Relaxed crystal structures

Ca3Ag4Si3 (P4/mmm), relaxed in r2SCAN:
{"group": "P4/mmm", "cell": {"a": 4.112, "c": 13.071}, "sites": [["Ca", "1a", 0, 0, 0], ["Ca", "2g", 0, 0, 0.3794], ["Ag", "4i", 0, 0.5, 0.191], ["Si", "1d", 0.5, 0.5, 0.5], ["Si", "2h", 0.5, 0.5, 0.3144]]}

Ca3Ag4Si3 (Cmcm), relaxed in r2SCAN:
{"group": "Cmcm", "cell": {"a": 4.274, "b": 27.949, "c": 7.228}, "sites": [["Ca", "4c", 0, 0.5461, 0.25], ["Ca", "4c", 0, 0.6239, 0.75], ["Ca", "4c", 0, 0.6872, 0.25], ["Ag", "8f", 0, 0.0444, 0.9321], ["Ag", "8f", 0, 0.2082, 0.9449], ["Si", "8f", 0, 0.1227, 0.0889], ["Si", "4c", 0, 0.734, 0.75]]}

Ca3Ag4Si3 (Cmc21), relaxed in r2SCAN:
{"group": "Cmc2_1", "cell": {"a": 4.424, "b": 26.885, "c": 7.298}, "sites": [["Ca", "4a", 0, 0.5403, 0.25], ["Ca", "4a", 0, 0.6149, 0.7554], ["Ca", "4a", 0, 0.6832, 0.2529], ["Si", "4a", 0, 0.0407, 0.9279], ["Ag", "4a", 0, 0.0393, 0.5911], ["Ag", "4a", 0, 0.201, 0.9413], ["Ag", "4a", 0, 0.2023, 0.5532], ["Si", "4a", 0, 0.1158, 0.0871], ["Si", "4a", 0, 0.1166, 0.4112], ["Ag", "4a", 0, 0.7337, 0.7477]]}

Ca3Ag4Si3 (Immm), relaxed in r2SCAN:
{"group": "Immm", "cell": {"a": 4.307, "b": 8.294, "c": 23.854}, "sites": [["Ca", "2b", 0, 0.5, 0.5], ["Ca", "2c", 0.5, 0.5, 0], ["Ca", "8l", 0, 0.7367, 0.6437], ["Si", "4i", 0, 0, 0.098], ["Si", "8l", 0, 0.247, 0.0492], ["Ag", "4j", 0, 0.5, 0.1095], ["Ag", "4i", 0, 0, 0.2085], ["Ag", "8l", 0, 0.3408, 0.2268]]}

Ca3Ag4Si3 (Amm2), relaxed in r2SCAN:
{"group": "Amm2", "cell": {"a": 7.174, "b": 4.469, "c": 25.411}, "sites": [["Ag", "4c", 0.1918, 0, 0], ["Si", "4c", 0.323, 0, 0.0967], ["Ag", "4c", 0.2909, 0, 0.6501], ["Si", "4c", 0.1728, 0, 0.751], ["Ag", "4c", 0.2127, 0, 0.3029], ["Si", "4c", 0.3211, 0, 0.4036], ["Ag", "2b", 0.5, 0, 0.9341], ["Ag", "2a", 0, 0, 0.4533], ["Ca", "2b", 0.5, 0, 0.5282], ["Ca", "2a", 0, 0, 0.5672], ["Ca", "2a", 0, 0, 0.1871], ["Ca", "2b", 0.5, 0, 0.2091], ["Ca", "2b", 0.5, 0, 0.8258], ["Ca", "2a", 0, 0, 0.874]]}

CaAgSi (Imm2), relaxed in r2SCAN:
{"group": "Imm2", "cell": {"a": 4.536, "b": 6.972, "c": 7.787}, "sites": [["Ag", "4d", 0, 0.2795, 0], ["Si", "4d", 0, 0.182, 0.3323], ["Ca", "2b", 0, 0.5, 0.6283], ["Ca", "2a", 0, 0, 0.6978]]}

Ca3Ag4Si3 (Amm2), relaxed in r2SCAN:
{"group": "Amm2", "cell": {"a": 4.533, "b": 6.954, "c": 102.717}, "sites": [["Ag", "4d", 0, 0.2136, 0], ["Si", "4d", 0, 0.3193, 0.0246], ["Ag", "4e", 0.5, 0.282, 0.0371], ["Si", "4e", 0.5, 0.1818, 0.0623], ["Ca", "2b", 0.5, 0, 0.5081], ["Ca", "2b", 0.5, 0, 0.0139], ["Ca", "2a", 0, 0, 0.0466], ["Ca", "2a", 0, 0, 0.5523], ["Ag", "4d", 0, 0.2196, 0.0751], ["Si", "4d", 0, 0.3177, 0.1003], ["Ag", "4e", 0.5, 0.2796, 0.1131], ["Si", "4e", 0.5, 0.1823, 0.1382], ["Ca", "2b", 0.5, 0, 0.5848], ["Ca", "2b", 0.5, 0, 0.0901], ["Ca", "2a", 0, 0, 0.1228], ["Ca", "2a", 0, 0, 0.628], ["Ag", "4d", 0, 0.2207, 0.151], ["Si", "4d", 0, 0.3177, 0.1762], ["Ag", "4e", 0.5, 0.2793, 0.189], ["Si", "4e", 0.5, 0.1823, 0.2142], ["Ca", "2b", 0.5, 0, 0.6607], ["Ca", "2b", 0.5, 0, 0.166], ["Ca", "2a", 0, 0, 0.1987], ["Ca", "2a", 0, 0, 0.704], ["Ag", "4d", 0, 0.2207, 0.227], ["Si", "4d", 0, 0.3177, 0.2521], ["Ag", "4e", 0.5, 0.2794, 0.2649], ["Si", "4e", 0.5, 0.1823, 0.2901], ["Ca", "2b", 0.5, 0, 0.7367], ["Ca", "2b", 0.5, 0, 0.2419], ["Ca", "2a", 0, 0, 0.2746], ["Ca", "2a", 0, 0, 0.7799], ["Ag", "4d", 0, 0.2207, 0.3029], ["Si", "4d", 0, 0.3178, 0.3281], ["Ag", "4e", 0.5, 0.2792, 0.3408], ["Si", "4e", 0.5, 0.1819, 0.366], ["Ca", "2b", 0.5, 0, 0.8126], ["Ca", "2b", 0.5, 0, 0.3179], ["Ca", "2a", 0, 0, 0.3505], ["Ca", "2a", 0, 0, 0.8558], ["Ag", "4d", 0, 0.2206, 0.3788], ["Si", "4d", 0, 0.3192, 0.404], ["Ag", "4e", 0.5, 0.2821, 0.4166], ["Si", "4e", 0.5, 0.1874, 0.4415], ["Ca", "2b", 0.5, 0, 0.8883], ["Ca", "2b", 0.5, 0, 0.3939], ["Ca", "2a", 0, 0, 0.4267], ["Ca", "2a", 0, 0, 0.9327], ["Ag", "4d", 0, 0.2262, 0.4554], ["Ag", "2b", 0.5, 0, 0.9582], ["Ag", "2b", 0.5, 0, 0.464], ["Ag", "4e", 0.5, 0.282, 0.4835], ["Ag", "2a", 0, 0, 0.4805], ["Ag", "2a", 0, 0, 0.9763]]}

Ca3Ag4Si3 (P21/c), relaxed in r2SCAN:
{"group": "P2_1/c", "cell": {"a": 13.646, "b": 7.301, "c": 8.777, "beta": 98.94}, "sites": [["Ca", "4e", 0.0803, 0.2515, 0.0204], ["Ca", "4e", 0.2291, 0.753, 0.0539], ["Ca", "4e", 0.3681, 0.2687, 0.0932], ["Si", "4e", 0.0803, 0.9252, 0.2685], ["Ag", "4e", 0.0799, 0.5872, 0.2704], ["Ag", "4e", 0.3943, 0.9279, 0.3261], ["Ag", "4e", 0.4135, 0.5405, 0.3724], ["Si", "4e", 0.2297, 0.0845, 0.3055], ["Si", "4e", 0.2362, 0.4079, 0.3136], ["Ag", "4e", 0.4668, 0.7119, 0.1135]]}

CaAg3 (Cmcm), relaxed in r2SCAN:
{"group": "Cmcm", "cell": {"a": 4.513, "b": 10.403, "c": 7.341}, "sites": [["Ca", "4c", 0, 0.5783, 0.25], ["Ag", "8f", 0, 0.1281, 0.9428], ["Ag", "4c", 0, 0.7136, 0.75]]}

Ca3Ag4Si3 (Cm), relaxed in r2SCAN:
{"group": "Cm", "cell": {"a": 27.06, "b": 4.42, "c": 7.247, "beta": 89.03}, "sites": [["Ag", "2a", 0.2015, 0, 0.941], ["Ag", "2a", 0.2033, 0, 0.5497], ["Si", "2a", 0.1159, 0, 0.0995], ["Si", "2a", 0.1171, 0, 0.4246], ["Si", "2a", 0.04, 0, 0.9457], ["Ag", "2a", 0.0405, 0, 0.607], ["Si", "2a", 0.9642, 0, 0.1088], ["Si", "2a", 0.9643, 0, 0.431], ["Si", "2a", 0.887, 0, 0.5822], ["Ag", "2a", 0.8887, 0, 0.9275], ["Ag", "2a", 0.7923, 0, 0.0456], ["Ag", "2a", 0.8037, 0, 0.4323], ["Ag", "2a", 0.7346, 0, 0.7358], ["Ag", "2a", 0.2681, 0, 0.2471], ["Ca", "2a", 0.5413, 0, 0.2585], ["Ca", "2a", 0.6173, 0, 0.7635], ["Ca", "2a", 0.6839, 0, 0.2556], ["Ca", "2a", 0.4634, 0, 0.7623], ["Ca", "2a", 0.39, 0, 0.2731], ["Ca", "2a", 0.3175, 0, 0.7466]]}

Ca3Ag4Si3 (Pmc21), relaxed in r2SCAN:
{"group": "Pmc2_1", "cell": {"a": 4.385, "b": 54.42, "c": 7.228}, "sites": [["Si", "2a", 0, 0.0199, 0.9281], ["Ag", "2a", 0, 0.0202, 0.5862], ["Si", "2a", 0, 0.0579, 0.0773], ["Si", "2a", 0, 0.058, 0.402], ["Si", "2a", 0, 0.0959, 0.558], ["Ag", "2a", 0, 0.0962, 0.8996], ["Si", "2a", 0, 0.1342, 0.081], ["Si", "2a", 0, 0.1339, 0.405], ["Si", "2a", 0, 0.1722, 0.928], ["Ag", "2a", 0, 0.172, 0.5862], ["Si", "2a", 0, 0.2101, 0.0815], ["Si", "2a", 0, 0.21, 0.4052], ["Si", "2a", 0, 0.2478, 0.561], ["Ag", "2a", 0, 0.2482, 0.9008], ["Si", "2a", 0, 0.2872, 0.0738], ["Si", "2a", 0, 0.2849, 0.3988], ["Ag", "2a", 0, 0.3316, 0.9476], ["Ag", "2a", 0, 0.3254, 0.5621], ["Ca", "2b", 0.5, 0.0196, 0.2446], ["Ca", "2b", 0.5, 0.0572, 0.7462], ["Ca", "2b", 0.5, 0.0958, 0.2476], ["Ca", "2b", 0.5, 0.1339, 0.7433], ["Ca", "2b", 0.5, 0.172, 0.2371], ["Ca", "2b", 0.5, 0.2101, 0.7442], ["Ca", "2b", 0.5, 0.2483, 0.2451], ["Ca", "2b", 0.5, 0.2867, 0.7419], ["Ca", "2b", 0.5, 0.3197, 0.2468], ["Ag", "2b", 0.5, 0.3461, 0.7258], ["Ag", "2a", 0, 0.3604, 0.2717], ["Ag", "2b", 0.5, 0.3736, 0.0494], ["Ag", "2b", 0.5, 0.3815, 0.436], ["Ca", "2a", 0, 0.387, 0.7395], ["Ca", "2a", 0, 0.4171, 0.2372], ["Ag", "2b", 0.5, 0.4309, 0.5477], ["Ag", "2b", 0.5, 0.422, 0.9315], ["Ag", "2a", 0, 0.4445, 0.7793], ["Ag", "2b", 0.5, 0.4575, 0.2166], ["Ag", "2a", 0, 0.4803, 0.064], ["Ag", "2a", 0, 0.4707, 0.4483], ["Ca", "2b", 0.5, 0.4851, 0.7594]]}

CaAg2Si (Cmcm), relaxed in r2SCAN:
{"group": "Cmcm", "cell": {"a": 4.304, "b": 10.223, "c": 7.298}, "sites": [["Ca", "4c", 0, 0.5619, 0.25], ["Ag", "8f", 0, 0.1478, 0.9439], ["Si", "4c", 0, 0.7268, 0.75]]}

Ca3Ag4Si3 (Cmcm), relaxed in r2SCAN:
{"group": "Cmcm", "cell": {"a": 4.52, "b": 103.747, "c": 6.983}, "sites": [["Si", "8f", 0, 0.0099, 0.9189], ["Ag", "8f", 0, 0.0332, 0.0421], ["Ca", "4c", 0, 0.5108, 0.25], ["Ca", "4c", 0, 0.5258, 0.75], ["Si", "8f", 0, 0.5459, 0.0726], ["Ca", "4c", 0, 0.0558, 0.75], ["Ca", "4c", 0, 0.0614, 0.25], ["Ag", "8f", 0, 0.5708, 0.9692], ["Si", "8f", 0, 0.0835, 0.931], ["Ca", "4c", 0, 0.5935, 0.25], ["Ca", "4c", 0, 0.5989, 0.75], ["Ag", "8f", 0, 0.1084, 0.0299], ["Si", "8f", 0, 0.621, 0.0682], ["Ca", "4c", 0, 0.1311, 0.75], ["Ca", "4c", 0, 0.1364, 0.25], ["Ag", "8f", 0, 0.646, 0.9694], ["Si", "8f", 0, 0.1586, 0.9313], ["Ca", "4c", 0, 0.6685, 0.25], ["Ca", "4c", 0, 0.6741, 0.75], ["Ag", "8f", 0, 0.1836, 0.0307], ["Si", "8f", 0, 0.6959, 0.0695], ["Ca", "4c", 0, 0.2067, 0.75], ["Ca", "4c", 0, 0.212, 0.25], ["Ag", "8f", 0, 0.7202, 0.9674], ["Ag", "8f", 0, 0.237, 0.9816], ["Ag", "4c", 0, 0.7395, 0.25], ["Ag", "4c", 0, 0.7426, 0.75]]}

Ca3Ag4Si3 (C2/m), relaxed in r2SCAN:
{"group": "C2/m", "cell": {"a": 10.426, "b": 4.529, "c": 34.668, "beta": 96.75}, "sites": [["Ca", "4i", 0.0573, 0, 0.0886], ["Ca", "4i", 0.0784, 0, 0.3925], ["Ca", "4i", 0.1381, 0, 0.6945], ["Ca", "4i", 0.3576, 0, 0.152], ["Ca", "4i", 0.3724, 0, 0.4575], ["Ca", "4i", 0.4272, 0, 0.7591], ["Ag", "4i", 0.1311, 0, 0.7826], ["Ag", "4i", 0.1342, 0, 0.9874], ["Ag", "4i", 0.1531, 0, 0.3024], ["Ag", "4i", 0.3291, 0, 0.5444], ["Ag", "4i", 0.3316, 0, 0.0598], ["Ag", "4i", 0.3521, 0, 0.8476], ["Ag", "4i", 0.3732, 0, 0.3683], ["Ag", "4i", 0.4048, 0, 0.9696], ["Si", "4i", 0.084, 0, 0.1831], ["Si", "4i", 0.0904, 0, 0.4825], ["Si", "4i", 0.2287, 0, 0.6119], ["Si", "4i", 0.2338, 0, 0.9093], ["Si", "4i", 0.2678, 0, 0.2374], ["Si", "4i", 0.4127, 0, 0.6669]]}

Ca3Ag4Si3 (Cm), relaxed in r2SCAN:
{"group": "Cm", "cell": {"a": 10.42, "b": 4.526, "c": 34.7, "beta": 97.36}, "sites": [["Ca", "2a", 0.062, 0, 0.0886], ["Ca", "2a", 0.3652, 0, 0.1529], ["Ca", "2a", 0.5828, 0, 0.2417], ["Ca", "2a", 0.8746, 0, 0.3062], ["Ca", "2a", 0.0946, 0, 0.3928], ["Ca", "2a", 0.3838, 0, 0.4577], ["Ca", "2a", 0.604, 0, 0.5439], ["Ca", "2a", 0.8933, 0, 0.6088], ["Ca", "2a", 0.1134, 0, 0.6953], ["Ca", "2a", 0.4036, 0, 0.7602], ["Ca", "2a", 0.6229, 0, 0.8478], ["Ca", "2a", 0.9224, 0, 0.9129], ["Ag", "2a", 0.8537, 0, 0.0072], ["Ag", "2a", 0.6061, 0, 0.0342], ["Ag", "2a", 0.3389, 0, 0.0589], ["Si", "2a", 0.776, 0, 0.0928], ["Ag", "2a", 0.6552, 0, 0.1532], ["Si", "2a", 0.0921, 0, 0.184], ["Ag", "2a", 0.8785, 0, 0.2184], ["Si", "2a", 0.2775, 0, 0.2383], ["Ag", "2a", 0.166, 0, 0.3034], ["Si", "2a", 0.6023, 0, 0.3344], ["Ag", "2a", 0.3898, 0, 0.3698], ["Si", "2a", 0.7877, 0, 0.3893], ["Ag", "2a", 0.6745, 0, 0.4543], ["Si", "2a", 0.1117, 0, 0.4855], ["Ag", "2a", 0.8989, 0, 0.5209], ["Si", "2a", 0.297, 0, 0.5405], ["Ag", "2a", 0.1837, 0, 0.6054], ["Si", "2a", 0.621, 0, 0.6367], ["Ag", "2a", 0.4078, 0, 0.672], ["Si", "2a", 0.8065, 0, 0.6917], ["Ag", "2a", 0.6938, 0, 0.7568], ["Si", "2a", 0.13, 0, 0.7878], ["Ag", "2a", 0.9164, 0, 0.8229], ["Si", "2a", 0.3157, 0, 0.8423], ["Ag", "2a", 0.2179, 0, 0.9084], ["Si", "2a", 0.6404, 0, 0.9386], ["Ag", "2a", 0.1549, 0, 0.9858], ["Ag", "2a", 0.433, 0, 0.9718]]}
